Relaxed surfaces of AlInO3 (C2/m)

Miller indices refer to the conventional cell with roughly a = 12.7 Å, b = 3.1 Å, c = 5.8 Å, beta = 101.8°. A slab's termination, or an adsorbate's site, needn't be the most stable one. Unless it was free, the lattice is the bulk crystal's, which may come from another functional.

A (100) slab with F added as an adsorbate (8 Al, 1 F, 8 In and 24 O atoms, net moment 1 μB), relaxed in r2SCAN with the first 26 atoms held:
41
Lattice="-6.3234 0 0 -3.1617 -5.9179 0 0 0 24.9118" pbc="T T F"
O -6.323 -5.353 5.986
O -3.162 -5.353 5.986
O -6.323 -2.555 6.019
O -3.162 -2.555 6.019
In -7.904 -3.959 6.253
In -4.743 -3.959 6.253
Al -6.323 -0.987 6.851
Al -3.162 -0.987 6.851
O -4.743 -0.967 7.736
O -1.581 -0.967 7.736
O -7.904 -3.991 8.397
O -4.743 -3.991 8.397
Al -6.323 -3.926 9.25
Al -3.162 -3.926 9.25
In -4.743 -1.003 9.93
In -1.581 -1.003 9.93
O -6.323 -2.371 10.038
O -3.162 -2.371 10.038
O -6.323 -5.429 10.205
O -3.162 -5.429 10.205
O -4.743 -0.83 12.207
O -1.581 -0.83 12.207
O -7.904 -3.888 12.374
O -4.743 -3.888 12.374
In -6.323 -5.256 12.482
In -3.162 -5.256 12.482
Al -4.746 -2.331 13.157
Al -1.579 -2.331 13.157
O -6.324 -2.282 13.985
O -3.163 -2.228 13.986
O -3.163 -5.323 14.65
O -6.327 -5.321 14.829
Al -8.099 -5.287 15.837
Al -4.552 -5.287 15.832
In -3.164 -2.42 16.13
In -6.325 -2.195 16.127
O -7.794 -3.636 16.286
O -4.855 -3.637 16.284
O -4.636 -0.993 16.394
O -1.69 -0.992 16.39
F -3.163 -5.243 17.105

A (100) slab with F added as an adsorbate (8 Al, 1 F, 8 In and 24 O atoms, net moment 1 μB), relaxed in r2SCAN with the first 26 atoms held:
41
Lattice="-6.3234 0 0 -3.1617 -5.9179 0 0 0 24.9118" pbc="T T F"
O -6.323 -5.353 5.986
O -3.162 -5.353 5.986
O -6.323 -2.555 6.019
O -3.162 -2.555 6.019
In -7.904 -3.959 6.253
In -4.743 -3.959 6.253
Al -6.323 -0.987 6.851
Al -3.162 -0.987 6.851
O -4.743 -0.967 7.736
O -1.581 -0.967 7.736
O -7.904 -3.991 8.397
O -4.743 -3.991 8.397
Al -6.323 -3.926 9.25
Al -3.162 -3.926 9.25
In -4.743 -1.003 9.93
In -1.581 -1.003 9.93
O -6.323 -2.371 10.038
O -3.162 -2.371 10.038
O -6.323 -5.429 10.205
O -3.162 -5.429 10.205
O -4.743 -0.83 12.207
O -1.581 -0.83 12.207
O -7.904 -3.888 12.374
O -4.743 -3.888 12.374
In -6.323 -5.256 12.482
In -3.162 -5.256 12.482
Al -4.731 -2.332 13.189
Al -1.591 -2.332 13.19
O -6.322 -2.27 14.011
O -3.162 -2.268 14.064
O -6.327 -5.347 14.656
O -3.163 -5.313 14.652
Al -7.911 -5.3 15.534
Al -4.74 -5.294 15.533
In -6.322 -2.307 16.168
O -7.87 -3.718 16.294
O -4.775 -3.718 16.303
O -4.769 -0.914 16.388
O -1.554 -0.916 16.374
In -3.163 -2.321 16.527
F -3.098 -2.447 18.522

A (100) slab with F added as an adsorbate (8 Al, 1 F, 8 In and 24 O atoms, net moment 1 μB), relaxed in r2SCAN with the first 26 atoms held:
41
Lattice="-6.3234 0 0 -3.1617 -5.9179 0 0 0 24.9118" pbc="T T F"
O -6.323 -5.353 5.986
O -3.162 -5.353 5.986
O -6.323 -2.555 6.019
O -3.162 -2.555 6.019
In -7.904 -3.959 6.253
In -4.743 -3.959 6.253
Al -6.323 -0.987 6.851
Al -3.162 -0.987 6.851
O -4.743 -0.967 7.736
O -1.581 -0.967 7.736
O -7.904 -3.991 8.397
O -4.743 -3.991 8.397
Al -6.323 -3.926 9.25
Al -3.162 -3.926 9.25
In -4.743 -1.003 9.93
In -1.581 -1.003 9.93
O -6.323 -2.371 10.038
O -3.162 -2.371 10.038
O -6.323 -5.429 10.205
O -3.162 -5.429 10.205
O -4.743 -0.83 12.207
O -1.581 -0.83 12.207
O -7.904 -3.888 12.374
O -4.743 -3.888 12.374
In -6.323 -5.256 12.482
In -3.162 -5.256 12.482
Al -4.707 -2.319 13.091
Al -1.566 -2.379 13.301
O -6.217 -2.064 13.921
O -3.225 -2.115 14.01
O -3.271 -5.297 14.747
O -6.371 -5.285 14.754
O -7.784 -3.355 15.087
Al -4.812 -5.23 15.649
Al -8.013 -5.115 15.641
In -6.29 -2.067 16.04
In -3.206 -2.283 16.161
O -4.867 -3.603 16.376
O -4.702 -0.811 16.438
O -1.645 -0.9 16.523
F -8.575 -4.226 17.133

A (100) slab with F added as an adsorbate (8 Al, 1 F, 8 In and 24 O atoms, net moment 1 μB), relaxed in r2SCAN with the first 26 atoms held:
41
Lattice="-6.3234 0 0 -3.1617 -5.9179 0 0 0 24.9118" pbc="T T F"
O -6.323 -5.353 5.986
O -3.162 -5.353 5.986
O -6.323 -2.555 6.019
O -3.162 -2.555 6.019
In -7.904 -3.959 6.253
In -4.743 -3.959 6.253
Al -6.323 -0.987 6.851
Al -3.162 -0.987 6.851
O -4.743 -0.967 7.736
O -1.581 -0.967 7.736
O -7.904 -3.991 8.397
O -4.743 -3.991 8.397
Al -6.323 -3.926 9.25
Al -3.162 -3.926 9.25
In -4.743 -1.003 9.93
In -1.581 -1.003 9.93
O -6.323 -2.371 10.038
O -3.162 -2.371 10.038
O -6.323 -5.429 10.205
O -3.162 -5.429 10.205
O -4.743 -0.83 12.207
O -1.581 -0.83 12.207
O -7.904 -3.888 12.374
O -4.743 -3.888 12.374
In -6.323 -5.256 12.482
In -3.162 -5.256 12.482
Al -4.756 -2.336 13.179
Al -1.571 -2.331 13.183
O -3.164 -2.261 14.021
O -6.324 -2.265 14.064
O -6.328 -5.31 14.663
O -3.15 -5.304 14.655
Al -7.901 -5.347 15.507
Al -4.739 -5.247 15.539
O -8.003 -3.719 16.228
In -3.192 -2.221 16.171
O -4.72 -3.667 16.309
In -6.319 -2.267 16.295
O -1.595 -0.883 16.374
O -4.75 -0.865 16.489
F -7.106 -3.117 18.063

A (100) slab (8 Al, 8 In and 24 O atoms), relaxed in HSE06+D4 with the first 26 atoms held:
40
Lattice="-6.3234 0 0 -3.1617 -5.9179 0 0 0 24.9118" pbc="T T F"
O -6.323 -5.353 5.986
O -3.162 -5.353 5.986
O -6.323 -2.555 6.019
O -3.162 -2.555 6.019
In -7.904 -3.959 6.253
In -4.743 -3.959 6.253
Al -6.323 -0.987 6.851
Al -3.162 -0.987 6.851
O -4.743 -0.967 7.736
O -1.581 -0.967 7.736
O -7.904 -3.991 8.397
O -4.743 -3.991 8.397
Al -6.323 -3.926 9.25
Al -3.162 -3.926 9.25
In -4.743 -1.003 9.93
In -1.581 -1.003 9.93
O -6.323 -2.371 10.038
O -3.162 -2.371 10.038
O -6.323 -5.429 10.205
O -3.162 -5.429 10.205
O -4.743 -0.83 12.207
O -1.581 -0.83 12.207
O -7.904 -3.888 12.374
O -4.743 -3.888 12.374
In -6.323 -5.256 12.482
In -3.162 -5.256 12.482
Al -4.743 -2.334 13.144
Al -1.581 -2.334 13.144
O -6.323 -2.268 13.988
O -3.162 -2.268 13.988
O -6.323 -5.294 14.653
O -3.162 -5.294 14.653
Al -7.904 -5.272 15.53
Al -4.743 -5.272 15.53
In -6.323 -2.3 16.112
In -3.162 -2.3 16.112
O -7.904 -3.698 16.344
O -4.743 -3.698 16.344
O -4.743 -0.912 16.379
O -1.581 -0.912 16.379

A (100) slab with F added as an adsorbate (8 Al, 1 F, 8 In and 24 O atoms, net moment 1 μB), relaxed in HSE06+D4 with the first 26 atoms held:
41
Lattice="-6.3234 0 0 -3.1617 -5.9179 0 0 0 24.9118" pbc="T T F"
O -6.323 -5.353 5.986
O -3.162 -5.353 5.986
O -6.323 -2.555 6.019
O -3.162 -2.555 6.019
In -7.904 -3.959 6.253
In -4.743 -3.959 6.253
Al -6.323 -0.987 6.851
Al -3.162 -0.987 6.851
O -4.743 -0.967 7.736
O -1.581 -0.967 7.736
O -7.904 -3.991 8.397
O -4.743 -3.991 8.397
Al -6.323 -3.926 9.25
Al -3.162 -3.926 9.25
In -4.743 -1.003 9.93
In -1.581 -1.003 9.93
O -6.323 -2.371 10.038
O -3.162 -2.371 10.038
O -6.323 -5.429 10.205
O -3.162 -5.429 10.205
O -4.743 -0.83 12.207
O -1.581 -0.83 12.207
O -7.904 -3.888 12.374
O -4.743 -3.888 12.374
In -6.323 -5.256 12.482
In -3.162 -5.256 12.482
Al -4.744 -2.332 13.144
Al -1.579 -2.332 13.143
O -6.323 -2.284 13.959
O -3.161 -2.224 13.963
O -3.161 -5.327 14.635
O -6.322 -5.323 14.802
Al -8.115 -5.291 15.826
Al -4.531 -5.291 15.824
In -3.16 -2.415 16.089
In -6.322 -2.21 16.085
O -7.801 -3.638 16.24
O -4.843 -3.638 16.24
O -4.642 -1.001 16.343
O -1.679 -1.001 16.342
F -3.16 -5.249 17.103
